Relaxed point defects in Gd2Cr3O12 (Fddd)

Each is one defect in a periodic cell, named by the atoms that it adds and removes. Nearby atoms may have rearranged, and its site needn't be the most stable one. Unless it was free, the lattice is the bulk crystal's, which may come from another functional.

One interstitial Cu atom (Cr18CuGd12O72, net moment 0.8 μB), relaxed in r2SCAN with the lattice free:
103
Lattice="-10.1268 -0.0002 -0.0006 5.0628 -0.0028 -9.4036 -15.1905 -15.3448 -0.0057" pbc="T T T"
Cr -15.211 -15.342 -9.401
Gd -5.102 -10.2 -9.39
Gd -10.103 -5.195 -9.402
Cr -5.082 -5.017 -9.391
O -3.54 -8.461 -9.05
O -16.836 -11.821 -8.901
O -8.515 -3.528 -8.896
O -18.672 -13.614 -8.836
O -6.704 -1.712 -8.816
O -11.704 -6.667 -8.713
O -14.268 -14.378 -8.474
O -0.962 -0.954 -8.461
O -11.055 -11.218 -8.373
O -9.27 -9.373 -8.413
O -5.979 -5.931 -8.405
O -4.174 -4.119 -8.313
Cr -12.723 -7.663 -7.91
Gd -12.666 -12.9 -7.848
Cr -17.77 -12.722 -7.842
Cr -7.603 -2.615 -7.829
Gd -2.547 -2.452 -7.83
O -14.26 -11.185 -7.352
O -5.947 -9.378 -7.262
O -9.221 -5.94 -7.265
O -0.909 -4.117 -7.308
O -11.087 -14.391 -7.205
O -4.129 -0.955 -7.197
O -11.862 -8.74 -7.035
O -16.878 -13.633 -6.855
O -3.568 -6.777 -6.943
O -8.545 -11.789 -6.788
O -6.69 -3.532 -6.767
O 1.621 -1.717 -6.84
Cr -20.266 -15.344 -6.272
Cr -15.183 -10.294 -6.272
Gd -10.17 -10.125 -6.28
Gd -5.106 -5.215 -6.258
Cr -10.12 -5.046 -6.269
O -11.755 -11.809 -5.775
O -3.479 -3.554 -5.753
O -13.57 -13.624 -5.702
O -1.685 -1.71 -5.685
O -8.629 -8.563 -5.598
O -6.796 -6.6 -5.508
O -19.319 -14.389 -5.342
O -14.284 -9.401 -5.275
O -11.012 -5.961 -5.279
O -6.024 -0.951 -5.333
O -16.1 -11.223 -5.234
O -9.196 -4.156 -5.189
Gd -17.74 -12.885 -4.711
Cr -12.668 -12.726 -4.713
Cr -2.578 -2.621 -4.699
Gd -7.603 -2.441 -4.692
Cr -7.658 -7.677 -4.632
O -9.238 -11.221 -4.231
O -5.99 -4.122 -4.168
O -16.152 -14.384 -4.08
O -11.043 -9.409 -4.139
O -4.205 -5.967 -4.126
O 0.922 -0.963 -4.068
O -6.639 -8.672 -3.827
O -11.769 -13.629 -3.726
O -3.483 -1.729 -3.707
O -13.58 -11.813 -3.645
O -1.646 -3.521 -3.637
O -8.603 -6.877 -3.491
Gd -10.165 -5.143 -3.153
Cr -15.212 -15.343 -3.146
Cr -10.146 -10.323 -3.15
Gd -15.165 -10.144 -3.139
Cr -5.084 -5.055 -3.124
O -18.626 -13.616 -2.566
O -16.809 -11.799 -2.638
O -8.516 -3.532 -2.624
O -13.59 -8.622 -2.498
O -11.673 -6.715 -2.49
O -6.703 -1.715 -2.546
O -14.257 -14.393 -2.217
O -0.977 -0.942 -2.207
O -11.057 -11.226 -2.067
O -9.189 -9.427 -2.118
O -5.986 -5.951 -2.12
O -4.147 -4.152 -2.075
Gd -12.677 -12.896 -1.575
Cr -17.723 -12.717 -1.578
Cr -12.641 -7.668 -1.567
Cu -8.769 -7.669 -1.568
Cr -7.598 -2.622 -1.559
Gd -2.551 -2.439 -1.562
O -14.273 -11.185 -1.061
O -11.055 -4.111 -1.067
O -16.112 -9.386 -1.017
O -9.19 -5.913 -1.017
O -21.229 -14.394 -0.931
O -4.131 -0.945 -0.922
O -16.826 -13.623 -0.59
O -11.672 -8.619 -0.645
O -13.59 -6.714 -0.637
O -8.502 -1.723 -0.57
O -18.641 -11.808 -0.513
O -6.684 -3.538 -0.498
Cr -15.21 -10.281 -0.012
